Relaxed structures from a DFT study of these cases:
- an O vacancy with added F near the interface of amorphous HfO2 on amorphous InGa3Zn2O8
- an O vacancy near the interface of amorphous HfO2 on amorphous InGa3Zn2O8

They can include metastable forms and reference structures, such as a clean host or a free molecule. Learned potentials proposed many of the starting structures, and made any amorphous part.

A periodic cell (FGa30Hf40In10O160Zn20, net moment 1 μB), relaxed in HSE06:
261
Lattice="11 0 0 0 11 0 0 0 25.96" pbc="T T T"
O 6.354 8.353 0.008
Ga 0.887 4.86 0.178
O 0.67 1.336 0.376
Ga 1.851 9.327 0.544
O 4.315 10.985 0.643
O 4.53 5.729 0.693
O 0.705 7.916 0.743
O 3.513 8.455 0.899
Zn 4.77 1.88 1.025
O 10.276 5.83 0.962
In 9.763 2.453 1.117
O 7.692 9.978 1.342
Zn 7.292 0.865 1.732
O 1.854 5.46 1.684
O 7.196 5.863 1.731
Zn 7.101 7.972 1.811
In 9.773 9.834 1.857
O 1.029 10.318 1.922
Ga 1.406 1.26 2.132
Zn 5.761 4.557 2.127
Ga 4.516 9.768 2.085
O 3.155 2.002 2.196
O 6.232 2.601 2.181
Ga 0.539 6.742 2.264
O 9.067 7.79 2.349
O 0.593 2.992 2.409
In 3.486 6.758 2.421
O 9.363 0.869 2.493
Ga 8.918 5.601 2.539
O 8.91 3.719 2.574
Zn 2.636 3.819 2.709
O 5.229 8.065 2.865
O 5.763 0.04 2.997
O 1.735 7.831 3.141
O 4.243 4.915 3.356
O 3.335 10.151 3.447
O 10.618 5.773 3.555
Zn 4.043 0.982 3.72
Zn 7.59 2.839 3.659
Ga 1.512 9.634 3.724
Ga 0.178 4.048 3.894
O 10.3 9.64 3.994
O 1.181 0.721 4.072
O 8.21 6.047 4.301
In 10.097 0.783 4.519
In 9.063 7.951 4.497
Ga 6.749 10.633 4.47
O 1.915 4.252 4.567
Ga 5.442 7.864 4.713
O 7.102 8.87 4.671
O 8.023 0.956 4.941
O 3.482 6.893 4.884
O 10.258 2.946 5.043
O 6.603 3.575 5.088
Ga 3.47 5.054 5.153
O 3.693 1.931 5.293
Ga 7.232 5.192 5.552
O 1.618 9.284 5.581
O 5.909 6.43 5.717
O 5.877 0.209 5.98
In 1.909 1.225 6.022
Ga 2.765 8.012 6.131
Zn 5.071 2.902 6.166
O 4.578 8.68 6.338
O 9.738 7.887 6.454
O 10.811 0.31 6.561
Zn 0.025 9.302 6.69
Ga 7.442 1.08 6.768
Ga 10.456 3.385 6.811
O 4.078 4.524 6.828
Ga 4.742 10.361 7.118
O 1.059 2.62 7.313
O 10.548 5.13 7.295
O 7.955 5.177 7.27
Zn 5.663 7.219 7.416
O 3.028 10.984 7.388
O 6.322 2.309 7.564
O 9.093 2.311 7.57
Ga 9.128 6.603 7.62
O 2.05 7.418 7.712
O 8.307 10.742 7.78
Ga 9.909 0.63 8.195
O 7.407 7.636 8.226
Zn 0.93 5.885 8.282
O 5.78 10.386 8.615
In 7.693 3.595 8.666
O 0.41 9.793 8.664
Ga 4.212 4.661 8.765
O 4.546 6.644 8.885
Ga 7.45 9.399 8.857
Ga 2.202 10.323 8.903
Zn 1.785 2.644 9.019
Zn 5.466 1.54 9.182
O 3.776 2.87 9.152
O 10.199 6.887 9.211
Ga 2.853 7.378 9.454
O 6.018 4.624 9.553
O 2.373 5.455 9.6
O 3.461 9.165 9.579
O 1.956 0.767 9.966
O 9.899 0.974 10.022
Ga 10.723 8.681 10.015
O 7.182 2.042 10.073
O 8.945 9.303 10.126
In 6.319 6.628 10.192
O 8.865 4.154 10.432
O 6.425 8.817 10.48
O 1.339 7.824 10.604
O 1.103 3.139 10.742
Ga 9.551 5.861 10.676
Ga 4.87 9.882 10.666
O 4.83 0.703 10.775
Ga 8.308 0.929 11.008
Zn 0.482 0.441 11.123
In 3.31 1.984 11.212
O 8.14 6.844 11.171
Ga 1.826 4.784 11.402
Zn 7.231 3.471 11.537
O 3.516 4.004 11.696
O 10.972 5.325 11.686
Ga 7.95 8.791 11.683
O 0.084 9.594 11.849
O 5.068 6.664 11.853
In 10.266 3.149 12.028
O 7.697 10.673 12.196
O 4.522 9.375 12.377
O 8.343 2.098 12.489
Ga 4.706 5.053 12.523
Ga 1.12 8.026 12.494
O 10.952 1.284 12.79
O 2.102 6.313 12.831
O 2.776 0.933 12.91
O 6.215 4.116 12.943
Zn 5.683 8.048 13.172
O 1.253 3.703 13.318
O 10.58 7.395 13.405
O 7.592 8.228 13.373
Zn 10.361 10.418 13.451
Zn 3.445 10.215 13.615
O 9.689 4.206 13.8
Hf 0.246 5.513 13.872
Hf 7.389 0.796 14.072
Hf 1.516 1.914 14.095
O 2.084 8.614 14.056
O 4.302 5.233 14.37
Zn 8.896 7.416 14.549
O 5.693 2.017 14.684
Hf 3.162 6.908 14.704
O 8.912 10.684 14.715
O 4.896 7.931 14.941
Hf 5.764 4.011 15.014
O 0.537 10.85 15.042
O 6.101 10.615 15.24
O 8.42 2.129 15.323
O 1.65 5.659 15.378
O 2.961 2.403 15.495
O 3.287 10.568 15.511
O 7.35 5.049 15.566
O 10.078 5.934 15.612
O 0.299 2.27 15.709
Hf 9.161 4.06 15.809
Hf 9.91 0.863 16.086
Hf 4.581 0.982 16.1
Hf 1.545 9.459 16.124
O 7.929 7.831 16.191
Hf 6.146 8.855 16.399
O 2.67 7.677 16.581
O 10.964 8.116 16.698
O 5.403 3.934 16.982
Hf 1.793 3.003 17.132
O 10.956 4.138 17.084
Hf 0.676 6.221 17.095
O 5.447 7.196 17.521
O 10.115 10.394 17.47
O 5.912 1.206 17.606
O 8.44 4.309 17.703
Hf 6.858 5.664 17.747
Hf 9.111 8.517 17.764
O 7.457 9.717 17.805
O 3.471 1.892 17.876
O 9.499 1.862 17.86
O 4.926 9.719 17.892
O 2.167 10.069 17.861
O 2.178 4.825 18.022
Hf 3.66 8.103 18.407
O 1.018 1.749 18.5
O 8.211 6.867 18.705
Hf 5.253 2.861 18.766
Hf 10.022 3.67 18.908
O 10.741 5.757 18.925
O 1.649 7.491 18.968
Hf 10.091 0.442 19.209
Hf 6.411 10.909 19.187
Hf 2.639 0.491 19.272
O 6.012 4.818 19.335
O 10.169 8.391 19.53
O 3.827 6.51 19.684
O 6.867 2.128 19.786
Hf 1.785 5.607 19.928
O 8.415 10.669 19.939
O 4.582 0.945 19.994
O 3.233 9.424 20.075
O 0.783 10.764 20.112
O 0.709 3.885 20.312
O 8.813 4.503 20.275
O 4.163 3.47 20.398
Hf 9.445 6.523 20.449
O 9.813 2.074 20.479
Hf 0.966 8.762 20.506
O 6.106 9.688 20.826
O 2.289 1.621 21.099
Hf 4.808 5.356 21.086
Hf 7.629 3.193 21.304
O 0.439 6.776 21.268
O 8.129 7.793 21.346
Hf 0.496 2.318 21.558
O 2.696 5.53 21.759
Hf 4.399 9.049 21.813
Hf 4.126 1.957 21.893
O 6.699 4.978 21.877
O 10.31 9.572 21.926
Hf 8.132 9.822 21.859
F 7.423 0.795 21.985
O 5.311 7.195 22.002
O 2.302 8.418 22.14
O 9.159 5.728 22.444
O 4.278 10.977 22.495
O 5.975 2.572 22.669
O 4.314 3.993 22.872
Hf 7.27 6.742 22.88
O 8.647 2.87 23.028
O 0.427 3.499 23.142
Hf 1.656 6.746 23.06
O 0.468 0.953 23.239
O 7.199 8.781 23.482
O 8.838 10.671 23.684
Hf 10.772 10.135 23.769
Hf 9.622 4.457 23.924
O 0.318 8.169 23.937
O 3.153 1.715 23.972
O 4.314 8.962 23.994
O 5.825 5.991 24.446
O 3.143 6.373 24.396
Hf 7.117 2.258 24.476
O 0.342 5.784 24.522
Hf 3.96 10.898 24.536
O 6.122 0.344 24.689
Hf 1.266 2.211 24.662
O 8.537 6.542 24.689
Hf 4.179 4.54 24.874
O 1.961 10.267 24.947
O 8.03 3.959 25.154
Hf 7.543 9.969 25.172
Hf 4.681 7.504 25.305
O 2.359 3.843 25.45
Hf 10.226 7.364 25.42
O 5.404 3.029 25.468
O 10.688 3.506 25.546
O 9.685 9.372 25.643
Zn 7.216 5.572 25.811
O 8.218 1.335 25.94
